Relaxed structures from a DFT study of these cases:
- BCl3 adsorbed on amorphous Si3N4 with 4.3 NH2 and 4.3 NH per nm²
- the reaction N-H* + BCl3 → N-BCl2* + HCl on amorphous Si3N4 with 4.3 NH2 and 4.3 NH per nm²

They can include metastable forms and reference structures, such as a clean host or a free molecule. Learned potentials proposed many of the starting structures, and made any amorphous part.

A slab (BCl3H28N46Si31), relaxed in r2SCAN+rVV10 with the first 39 atoms held:
109
Lattice="10.7284 0 0 0.5929 10.8538 0 0 0 27.5" pbc="T T F"
H 2.188 4.547 6
H 5.754 2.33 6.18
H 10.494 4.261 6.169
H 3.997 7.335 6.398
H 6.981 8.052 6.417
H 3.483 2.948 6.589
H 6.258 10.457 6.727
H 5.228 4.859 6.786
Si 1.007 4.577 6.898
H 1.956 8.568 7.009
H 10.335 1.802 7.178
N 3.734 6.919 7.282
Si 5.192 1.868 7.478
N 3.711 2.662 7.536
N 8.811 6.255 7.483
H 2.967 10.382 7.474
N 5.474 0.144 7.553
H 8.732 0.884 7.605
H 11.187 8.916 7.608
N 0.959 6.191 7.706
Si 7.428 7.49 7.714
N 8.138 0.096 7.828
Si 4.791 5.75 7.882
Si 2.231 7.385 7.867
N 10.335 8.554 8.019
N 1.193 3.546 8.275
Si 10.277 6.88 8.401
N 3.258 10.443 8.433
Si 10.619 2.415 8.501
N 6.178 6.616 8.522
Si 6.697 0.455 8.707
N 6.376 2.136 8.839
Si 2.889 3.427 8.774
Si 9.291 9.658 8.783
Si 8.696 4.95 8.914
N 7.897 8.588 8.904
N 9.094 3.269 8.985
N 3.942 4.813 9.137
N 2.371 7.853 9.543
Si 2.262 0.793 9.614
N 0.542 1.14 9.561
Si 3.487 9.262 9.632
Si 7.496 3.031 9.839
N 9.809 5.957 9.788
N 7.272 4.742 9.886
N 3.074 2.264 9.997
N 4.98 8.626 9.996
Si 6.638 8.922 10.041
Si 6.431 6.207 10.221
N 7.105 10.534 10.344
N 9.646 10.527 10.313
Si 3.936 5.101 10.82
N 3.435 10.565 10.804
Si 10.535 0.251 10.894
Si 1.953 7.097 11.11
N 7.034 7.6 11.101
N 2.309 5.357 11.297
N 5.015 6.29 11.25
N 7.788 2.461 11.461
Si 10.007 5.765 11.454
Si 8.428 10.332 11.512
Si 3.676 2.447 11.608
N 4.646 3.795 11.588
Si 4.703 7.952 11.618
N 0.978 9.659 11.585
N 11.105 7.045 11.789
N 10.505 4.123 11.857
N 3.036 8.001 12.139
N 4.746 1.27 12.239
N 10.499 1.355 12.264
Si 9.416 2.746 12.292
Si 1.441 4.223 12.276
Si 4.379 10.707 12.264
N 8.962 8.86 12.364
Si 6.454 1.769 12.549
H 5.126 3.998 12.462
N 8.663 5.999 12.472
Si 10.638 8.586 12.452
N 2.236 2.721 12.57
Si 7.906 7.516 12.559
N 5.264 9.283 12.587
N 7.391 0.386 12.9
Si 2.142 9.374 12.853
Si 1.277 1.404 13.23
H 8.622 5.383 13.277
N 2.942 10.85 13.304
H 5.763 9.122 13.459
H 7.896 10.68 13.737
N 6.185 2.892 13.813
N 9.004 3.141 13.93
N 0.872 8.818 13.873
N 1.43 4.939 14.002
N 7.039 7.67 14.043
H 6.943 3.444 14.186
H 0.655 5.595 14.216
H 2.264 5.479 14.26
H 6.35 6.963 14.27
H 8.562 2.374 14.426
H 5.458 2.698 14.484
H 9.83 3.373 14.47
H 1.336 4.155 14.66
N 0.854 1.907 14.835
H 7.655 7.782 14.842
H 0.093 1.362 15.233
B 0.85 8.343 15.249
Cl 10.188 6.986 15.442
H 1.636 1.75 15.465
Cl 2.505 7.519 15.732
Cl 11.195 9.67 16.506

A slab (H28N46Si31), relaxed in r2SCAN+rVV10 with the first 39 atoms held:
105
Lattice="10.7284 0 0 0.5929 10.8538 0 0 0 27.5" pbc="T T F"
H 2.188 4.547 6
H 5.754 2.33 6.18
H 10.494 4.261 6.169
H 3.997 7.335 6.398
H 6.981 8.052 6.417
H 3.483 2.948 6.589
H 6.258 10.457 6.727
H 5.228 4.859 6.786
Si 1.007 4.577 6.898
H 1.956 8.568 7.009
H 10.335 1.802 7.178
N 3.734 6.919 7.282
Si 5.192 1.868 7.478
N 3.711 2.662 7.536
N 8.811 6.255 7.483
H 2.967 10.382 7.474
N 5.474 0.144 7.553
H 8.732 0.884 7.605
H 11.187 8.916 7.608
N 0.959 6.191 7.706
Si 7.428 7.49 7.714
N 8.138 0.096 7.828
Si 4.791 5.75 7.882
Si 2.231 7.385 7.867
N 10.335 8.554 8.019
N 1.193 3.546 8.275
Si 10.277 6.88 8.401
N 3.258 10.443 8.433
Si 10.619 2.415 8.501
N 6.178 6.616 8.522
Si 6.697 0.455 8.707
N 6.376 2.136 8.839
Si 2.889 3.427 8.774
Si 9.291 9.658 8.783
Si 8.696 4.95 8.914
N 7.897 8.588 8.904
N 9.094 3.269 8.985
N 3.942 4.813 9.137
N 2.371 7.853 9.543
Si 2.256 0.794 9.615
N 0.538 1.14 9.562
Si 3.483 9.266 9.639
Si 7.495 3.031 9.833
N 9.806 5.949 9.782
N 7.275 4.743 9.894
N 3.059 2.272 10.01
N 4.979 8.626 10.005
Si 6.639 8.922 10.046
Si 6.433 6.21 10.22
N 7.11 10.534 10.349
N 9.65 10.518 10.312
Si 3.937 5.106 10.816
N 3.431 10.572 10.804
Si 10.546 0.224 10.899
Si 1.944 7.116 11.105
N 7.052 7.595 11.099
N 2.307 5.36 11.272
N 5.023 6.288 11.256
Si 10.012 5.776 11.447
N 7.778 2.462 11.458
Si 8.444 10.317 11.515
Si 3.661 2.449 11.621
N 4.634 3.795 11.596
Si 4.684 7.951 11.623
N 0.983 9.66 11.62
N 11.096 7.049 11.755
N 10.5 4.128 11.865
Si 1.436 4.236 12.245
N 3.035 7.987 12.154
N 4.72 1.262 12.255
N 10.494 1.359 12.256
Si 9.409 2.739 12.276
Si 4.34 10.693 12.277
N 8.972 8.864 12.395
Si 6.437 1.755 12.532
H 5.129 4.003 12.458
N 8.705 6.021 12.515
Si 10.67 8.573 12.547
N 2.224 2.744 12.607
Si 7.923 7.527 12.554
N 5.257 9.282 12.592
N 7.39 0.388 12.897
Si 2.073 9.318 12.967
Si 1.263 1.395 13.226
H 8.559 5.319 13.229
N 2.918 10.836 13.33
H 5.744 9.119 13.466
H 7.862 10.664 13.716
N 6.172 2.876 13.812
H 1.152 6.166 13.818
N 8.991 3.129 13.924
N 1.487 5.184 13.907
N 0.882 8.651 13.955
N 7.043 7.647 14.051
H 6.928 3.421 14.198
H 2.453 5.25 14.225
H 6.441 6.87 14.294
H 8.508 2.353 14.366
H 5.428 2.682 14.463
H 9.854 3.226 14.454
H 0.959 4.712 14.64
N 0.794 1.896 14.831
H 7.643 7.847 14.842
H 0.082 1.282 15.214
H 1.587 1.83 15.462
